Relaxed structures from a DFT study of gaseous CHF2Br; name: bromodifluoromethane

They can include metastable forms and fragments. An ion may have rearranged or come apart. Learned potentials proposed many of the starting structures.

The neutral form of CHF2Br (1 Br, 1 C, 2 F and 1 H atoms, singlet), relaxed in ωB97X-D3(BJ):
5
pbc="F F F"
C 0.119 -0.063 -0.048
H 0.374 -1.122 -0.08
F 0.129 0.449 -1.288
F 1.016 0.604 0.692
Br -1.638 0.132 0.724

The cation of CHF2Br (1 Br, 1 C, 2 F and 1 H atoms, charge +1, doublet), relaxed in ωB97X-D3(BJ):
5
pbc="F F F"
C 0.305 -0.076 -0.128
H 0.354 -1.161 -0.025
F 0.143 0.407 -1.293
F 1.018 0.631 0.652
Br -1.819 0.199 0.794

The anion of CHF2Br (1 Br, 1 C, 2 F and 1 H atoms, charge -1, doublet), relaxed in ωB97X-D3(BJ):
5
pbc="F F F"
C -0.136 -0.445 -0.578
H -0.289 0.205 0.3
F 0.489 -1.608 -0.332
F 0.44 0.145 -1.637
Br -0.504 1.704 2.248
